Relaxed crystal structures

BaSnO2 (P21/c), relaxed in r2SCANh:
{"group": "P2_1/c", "cell": {"a": 5.262, "b": 11, "c": 5.452, "beta": 92.37}, "sites": [["Ba", "4e", 0.0152, 0.1263, 0.2413], ["Sn", "4e", 0.4884, 0.6287, 0.7566], ["O", "4e", 0.1244, 0.1292, 0.7321], ["O", "4e", 0.4464, 0.6988, 0.1056]]}

Ba8CdSn7O16 (Cm), relaxed in r2SCANh:
{"group": "Cm", "cell": {"a": 10.67, "b": 11.352, "c": 11.916, "beta": 116.59}, "sites": [["Ba", "2a", 0, 0, 0], ["Ba", "2a", 0.216, 0, 0.5064], ["Ba", "2a", 0.4636, 0, 0.0154], ["Ba", "2a", 0.707, 0, 0.5093], ["Ba", "4b", 0.0992, 0.2446, 0.243], ["Ba", "4b", 0.3267, 0.2505, 0.7446], ["Cd", "2a", 0.842, 0, 0.2025], ["Sn", "2a", 0.1008, 0, 0.7537], ["Sn", "2a", 0.3518, 0, 0.2623], ["Sn", "2a", 0.5979, 0, 0.7597], ["Sn", "4b", 0.2058, 0.2523, 0.9887], ["Sn", "4b", 0.4657, 0.251, 0.4929], ["O", "2a", 0.054, 0, 0.2554], ["O", "2a", 0.4041, 0, 0.7492], ["O", "2a", 0.541, 0, 0.2595], ["O", "2a", 0.9055, 0, 0.7417], ["O", "4b", 0.0772, 0.3748, 0.6244], ["O", "4b", 0.0832, 0.1236, 0.6211], ["O", "4b", 0.1893, 0.3686, 0.1106], ["O", "4b", 0.2515, 0.1243, 0.1256], ["O", "4b", 0.2846, 0.2538, 0.5083], ["O", "4b", 0.4014, 0.2785, 0.0074]]}

Ba8MgSn7O16 (Cm), relaxed in r2SCANh:
{"group": "Cm", "cell": {"a": 10.578, "b": 11.329, "c": 11.859, "beta": 116.12}, "sites": [["Ba", "2a", 0, 0, 0], ["Ba", "2a", 0.203, 0, 0.4903], ["Ba", "2a", 0.4611, 0, 0.9861], ["Ba", "2a", 0.7092, 0, 0.5004], ["Ba", "4b", 0.0872, 0.2522, 0.2567], ["Ba", "4b", 0.3594, 0.2563, 0.7591], ["Mg", "2a", 0.6428, 0, 0.8072], ["Sn", "2a", 0.0938, 0, 0.7392], ["Sn", "2a", 0.3496, 0, 0.2462], ["Sn", "2a", 0.8425, 0, 0.2416], ["Sn", "4b", 0.2202, 0.2531, 0.0099], ["Sn", "4b", 0.4762, 0.2513, 0.5089], ["O", "2a", 0.1641, 0, 0.2569], ["O", "2a", 0.2881, 0, 0.7438], ["O", "2a", 0.6595, 0, 0.2559], ["O", "2a", 0.7862, 0, 0.7537], ["O", "4b", 0.0932, 0.3709, 0.8804], ["O", "4b", 0.1245, 0.1239, 0.8753], ["O", "4b", 0.2787, 0.2498, 0.4948], ["O", "4b", 0.404, 0.2668, 0.9963], ["O", "4b", 0.458, 0.3749, 0.3756], ["O", "4b", 0.4612, 0.1234, 0.3807]]}

Ba8CaSn7O16 (P1), relaxed in r2SCANh:
{"group": "P1", "cell": {"a": 7.427, "b": 12.278, "c": 7.678, "alpha": 108.02, "beta": 93.82, "gamma": 106.68}, "sites": [["Ba", "1a", 0.5651, 0.8737, 0.3238], ["Ba", "1a", 0.9217, 0.1267, 0.1739], ["Ba", "1a", 0.8181, 0.3693, 0.5444], ["Ba", "1a", 0.6677, 0.6305, 0.9334], ["Ba", "1a", 0.0536, 0.8731, 0.818], ["Ba", "1a", 0.435, 0.1188, 0.6825], ["Ba", "1a", 0.2754, 0.3684, 0.0573], ["Ba", "1a", 0.1854, 0.6218, 0.4464], ["Ca", "1a", 0.7847, 0.3636, 0.036], ["Sn", "1a", 0.6836, 0.6258, 0.4275], ["Sn", "1a", 0.0544, 0.8602, 0.3068], ["Sn", "1a", 0.4282, 0.1259, 0.1895], ["Sn", "1a", 0.3314, 0.368, 0.5763], ["Sn", "1a", 0.1686, 0.6205, 0.9365], ["Sn", "1a", 0.5528, 0.8674, 0.8173], ["Sn", "1a", 0.9434, 0.1261, 0.6731], ["O", "1a", 0.8541, 0.8697, 0.1238], ["O", "1a", 0.6374, 0.1214, 0.3726], ["O", "1a", 0.0112, 0.3842, 0.2597], ["O", "1a", 0.4766, 0.6267, 0.2413], ["O", "1a", 0.448, 0.3047, 0.3447], ["O", "1a", 0.0325, 0.6794, 0.1573], ["O", "1a", 0.8644, 0.7975, 0.4673], ["O", "1a", 0.608, 0.1856, 0.0259], ["O", "1a", 0.3491, 0.8698, 0.6324], ["O", "1a", 0.1337, 0.1247, 0.8763], ["O", "1a", 0.5423, 0.3742, 0.7884], ["O", "1a", 0.9749, 0.6286, 0.744], ["O", "1a", 0.9314, 0.2937, 0.8105], ["O", "1a", 0.5675, 0.6978, 0.6571], ["O", "1a", 0.3706, 0.7866, 0.9709], ["O", "1a", 0.1506, 0.1959, 0.5288]]}

Ba8ZnSn7O16 (Cm), relaxed in r2SCANh:
{"group": "Cm", "cell": {"a": 10.59, "b": 11.315, "c": 11.862, "beta": 116.13}, "sites": [["Ba", "2a", 0, 0, 0], ["Ba", "2a", 0.2055, 0, 0.49], ["Ba", "2a", 0.4611, 0, 0.9839], ["Ba", "2a", 0.7068, 0, 0.4992], ["Ba", "4b", 0.0878, 0.2527, 0.2559], ["Ba", "4b", 0.3587, 0.2543, 0.757], ["Zn", "2a", 0.6551, 0, 0.8135], ["Sn", "2a", 0.0905, 0, 0.7378], ["Sn", "2a", 0.3495, 0, 0.2449], ["Sn", "2a", 0.8429, 0, 0.2405], ["Sn", "4b", 0.2202, 0.2529, 0.0085], ["Sn", "4b", 0.4766, 0.2524, 0.5076], ["O", "2a", 0.1641, 0, 0.2555], ["O", "2a", 0.2841, 0, 0.7429], ["O", "2a", 0.6606, 0, 0.2558], ["O", "2a", 0.7881, 0, 0.7528], ["O", "4b", 0.0926, 0.3722, 0.8793], ["O", "4b", 0.1213, 0.1244, 0.8741], ["O", "4b", 0.2792, 0.2505, 0.4935], ["O", "4b", 0.403, 0.2656, 0.9941], ["O", "4b", 0.4593, 0.3751, 0.3738], ["O", "4b", 0.4605, 0.1237, 0.3793]]}

Ba8BeSn7O16 (P1), relaxed in r2SCANh:
{"group": "P1", "cell": {"a": 7.544, "b": 11.998, "c": 7.705, "alpha": 108.11, "beta": 93.93, "gamma": 107.55}, "sites": [["Ba", "1a", 0.5651, 0.8737, 0.3238], ["Ba", "1a", 0.9732, 0.1295, 0.2139], ["Ba", "1a", 0.8224, 0.3679, 0.556], ["Ba", "1a", 0.7053, 0.6357, 0.9547], ["Ba", "1a", 0.0642, 0.8691, 0.8048], ["Ba", "1a", 0.4683, 0.1448, 0.7119], ["Ba", "1a", 0.3197, 0.3706, 0.0726], ["Ba", "1a", 0.159, 0.6177, 0.4117], ["Be", "1a", 0.8195, 0.3019, 0.0565], ["Sn", "1a", 0.6844, 0.621, 0.4477], ["Sn", "1a", 0.0774, 0.8774, 0.317], ["Sn", "1a", 0.451, 0.1223, 0.177], ["Sn", "1a", 0.3298, 0.3909, 0.5698], ["Sn", "1a", 0.1961, 0.6169, 0.9263], ["Sn", "1a", 0.5743, 0.8827, 0.8276], ["Sn", "1a", 0.9409, 0.1254, 0.692], ["O", "1a", 0.8714, 0.8796, 0.1375], ["O", "1a", 0.6461, 0.1292, 0.3784], ["O", "1a", -0.0137, 0.3611, 0.2208], ["O", "1a", 0.4875, 0.6324, 0.2675], ["O", "1a", 0.3528, 0.2575, 0.3355], ["O", "1a", 0.0908, 0.7088, 0.1462], ["O", "1a", 0.9079, 0.7726, 0.4464], ["O", "1a", 0.6076, 0.2548, 0.0794], ["O", "1a", 0.3691, 0.8615, 0.624], ["O", "1a", 0.1466, 0.1328, 0.8828], ["O", "1a", 0.5207, 0.3836, 0.7593], ["O", "1a", 1.0074, 0.6246, 0.7337], ["O", "1a", 0.8439, 0.2594, 0.8472], ["O", "1a", 0.6646, 0.7354, 0.6998], ["O", "1a", 0.4172, 0.7762, 0.9642], ["O", "1a", 0.0935, 0.2557, 0.5852]]}

Ba7SrSn8O16 (P1), relaxed in r2SCANh:
{"group": "P1", "cell": {"a": 7.396, "b": 12.108, "c": 7.698, "alpha": 107.77, "beta": 91.83, "gamma": 107.04}, "sites": [["Sr", "1a", 0.566, 0.8745, 0.3171], ["Ba", "1a", 0.9292, 0.1229, 0.1762], ["Ba", "1a", 0.8084, 0.3745, 0.5496], ["Ba", "1a", 0.6924, 0.6274, 0.9568], ["Ba", "1a", 0.0713, 0.874, 0.8302], ["Ba", "1a", 0.4386, 0.1238, 0.675], ["Ba", "1a", 0.3067, 0.3698, 0.0489], ["Ba", "1a", 0.1902, 0.63, 0.4468], ["Sn", "1a", 0.8055, 0.369, 0.051], ["Sn", "1a", 0.69, 0.6309, 0.4499], ["Sn", "1a", 0.0614, 0.8731, 0.3235], ["Sn", "1a", 0.4327, 0.1251, 0.1812], ["Sn", "1a", 0.3089, 0.3721, 0.5519], ["Sn", "1a", 0.1954, 0.6301, 0.9501], ["Sn", "1a", 0.5687, 0.8721, 0.8195], ["Sn", "1a", 0.9362, 0.1248, 0.6768], ["O", "1a", 0.8503, 0.8739, 0.1475], ["O", "1a", 0.6267, 0.1154, 0.3652], ["O", "1a", 0.0076, 0.3708, 0.2383], ["O", "1a", 0.5004, 0.6474, 0.2689], ["O", "1a", 0.4354, 0.3012, 0.3256], ["O", "1a", 0.062, 0.6987, 0.1715], ["O", "1a", 0.8887, 0.8006, 0.4934], ["O", "1a", 0.6276, 0.1945, 0.0226], ["O", "1a", 0.3733, 0.8727, 0.6267], ["O", "1a", 0.1363, 0.1284, 0.8682], ["O", "1a", 0.5059, 0.372, 0.7426], ["O", "1a", 0.9992, 0.629, 0.757], ["O", "1a", 0.9209, 0.2978, 0.8171], ["O", "1a", 0.5737, 0.6974, 0.6844], ["O", "1a", 0.3806, 0.8052, 0.9886], ["O", "1a", 0.1254, 0.1983, 0.5182]]}

Ba8PbSn7O16 (P1), relaxed in r2SCANh:
{"group": "P1", "cell": {"a": 7.429, "b": 12.226, "c": 7.733, "alpha": 107.95, "beta": 91.94, "gamma": 107.09}, "sites": [["Ba", "1a", 0.5651, 0.8737, 0.3238], ["Ba", "1a", 0.9267, 0.1253, 0.1723], ["Ba", "1a", 0.8099, 0.372, 0.5497], ["Ba", "1a", 0.682, 0.6272, 0.9425], ["Ba", "1a", 0.0621, 0.8743, 0.8218], ["Ba", "1a", 0.4333, 0.1239, 0.6758], ["Ba", "1a", 0.2936, 0.3713, 0.0462], ["Ba", "1a", 0.1932, 0.6246, 0.4518], ["Pb", "1a", 0.7963, 0.3752, 0.0553], ["Sn", "1a", 0.691, 0.6286, 0.443], ["Sn", "1a", 0.0594, 0.8673, 0.3151], ["Sn", "1a", 0.4308, 0.1274, 0.1824], ["Sn", "1a", 0.3107, 0.3691, 0.5507], ["Sn", "1a", 0.1855, 0.6274, 0.9466], ["Sn", "1a", 0.56, 0.8694, 0.8174], ["Sn", "1a", 0.9376, 0.1286, 0.6759], ["O", "1a", 0.8609, 0.8687, 0.1283], ["O", "1a", 0.6312, 0.1263, 0.3685], ["O", "1a", 0.0105, 0.3721, 0.25], ["O", "1a", 0.4913, 0.627, 0.2544], ["O", "1a", 0.4344, 0.3037, 0.3205], ["O", "1a", 0.0608, 0.6919, 0.1754], ["O", "1a", 0.8689, 0.8022, 0.4783], ["O", "1a", 0.6193, 0.1872, 0.0158], ["O", "1a", 0.3603, 0.8697, 0.6317], ["O", "1a", 0.1332, 0.1271, 0.8658], ["O", "1a", 0.5094, 0.3699, 0.7424], ["O", "1a", 0.9883, 0.6292, 0.7591], ["O", "1a", 0.934, 0.3016, 0.8158], ["O", "1a", 0.567, 0.6964, 0.6714], ["O", "1a", 0.373, 0.7984, 0.9793], ["O", "1a", 0.1299, 0.1959, 0.5149]]}

BaSnO2 (Pbcm), relaxed in r2SCANh:
{"group": "Pbcm", "cell": {"a": 5.292, "b": 10.667, "c": 5.65}, "sites": [["Ba", "4d", 0.0191, 0.1315, 0.25], ["Sn", "4d", 0.4917, 0.3825, 0.25], ["O", "4c", 0.3955, 0.25, 0], ["O", "4d", 0.1273, 0.8688, 0.25]]}
